Relaxed structures: Fm-3m SrCl2(110) on P21/m ZrS3(001)

1 cell of SrCl2(110) on 2 of ZrS3(001), with [1-10] along [100]; the film is strained by +4.5% and +4.5% in the plane and −4.3% along its normal. The learned potential PET-MAD placed the film on the substrate, for up to three pairs of terminations. DFT then relaxed up to 6 Å on each side of the interface, with the rest of the substrate held and the rest of the film rigid, and the same atoms of each slab alone.

The interface (16 Cl, 36 S, 8 Sr and 12 Zr atoms), relaxed in r2SCAN+rVV10:
72
Lattice="0 5.1429 0 -7.2734 0 0 0 0 57.6" pbc="T T F"
S -6.37 1.978 7.132
S -2.734 1.978 7.132
S -6.364 5.057 7.125
S -2.727 5.057 7.125
Zr -4.548 0.947 8.7
Zr -0.911 0.947 8.7
S -4.546 3.519 9.613
S -0.909 3.519 9.613
S -6.365 0.942 10.565
S -2.728 0.942 10.565
Zr -6.364 3.515 11.476
Zr -2.728 3.515 11.476
S -4.546 2.474 13.036
S -0.909 2.474 13.036
S -4.546 4.537 13.056
S -0.909 4.537 13.056
S -6.364 1.086 16.076
S -2.728 1.086 16.076
S -6.364 3.149 16.095
S -2.728 3.149 16.095
Zr -4.546 2.108 17.655
Zr -0.909 2.108 17.655
S -4.546 4.681 18.552
S -0.909 4.681 18.552
S -6.364 2.108 19.525
S -2.728 2.108 19.525
Zr -6.364 4.681 20.422
Zr -2.728 4.681 20.422
S -4.546 0.56 22.002
S -0.909 0.56 22.002
S -4.546 3.64 21.982
S -0.909 3.64 21.982
S -6.364 2.251 25.022
S -2.728 2.251 25.022
S -6.364 4.315 25.042
S -2.728 4.315 25.042
Zr -4.546 3.274 26.602
Zr -0.909 3.274 26.602
S -4.545 0.703 27.492
S -0.909 0.708 27.504
S -6.361 3.27 28.472
S -2.73 3.269 28.472
Zr -6.347 0.7 29.372
Zr -2.744 0.7 29.372
S -4.545 4.772 30.891
S -0.908 4.759 30.856
S -4.545 1.692 30.998
S -0.909 1.678 31.013
Cl -6.469 5.029 33.925
Cl -2.619 5.029 33.924
Sr -0.906 2.476 34.176
Sr -4.542 5.021 36.223
Cl -6.279 2.45 36.333
Cl -2.805 2.449 36.334
Sr -0.905 2.447 38.652
Cl -6.4 5.018 38.652
Cl -2.684 5.018 38.653
Cl -6.32 2.447 41.008
Cl -2.763 2.447 41.007
Sr -4.541 5.018 41.007
Sr -0.905 2.447 43.362
Cl -6.4 5.018 43.362
Cl -2.684 5.018 43.363
Cl -6.32 2.447 45.718
Cl -2.763 2.447 45.717
Sr -4.541 5.018 45.717
Cl -6.44 5.02 48.029
Cl -2.646 5.018 48.028
Sr -0.903 2.449 48.19
Sr -4.542 5.025 50.163
Cl -2.854 2.448 50.459
Cl -6.228 2.452 50.466

The strained slab of Fm-3m SrCl2(110) alone (16 Cl and 8 Sr atoms), relaxed in r2SCAN+rVV10:
24
Lattice="0 5.1429 0 -7.2734 0 0 0 0 30.24" pbc="T T F"
Cl -6.491 5.006 6.846
Cl -2.592 5.008 6.839
Sr -0.903 2.44 7.141
Sr -4.538 5.007 9.113
Cl -6.279 2.433 9.277
Cl -2.8 2.434 9.277
Sr -0.903 2.433 11.587
Cl -6.399 5.004 11.587
Cl -2.682 5.004 11.587
Cl -6.319 2.433 13.942
Cl -2.762 2.433 13.942
Sr -4.54 5.004 13.942
Sr -0.903 2.433 16.297
Cl -6.399 5.004 16.297
Cl -2.682 5.004 16.297
Cl -6.319 2.433 18.652
Cl -2.762 2.433 18.652
Sr -4.54 5.004 18.652
Cl -6.439 5.006 20.963
Cl -2.644 5.004 20.962
Sr -0.902 2.435 21.125
Sr -4.54 5.011 23.097
Cl -6.226 2.438 23.401
Cl -2.852 2.434 23.394
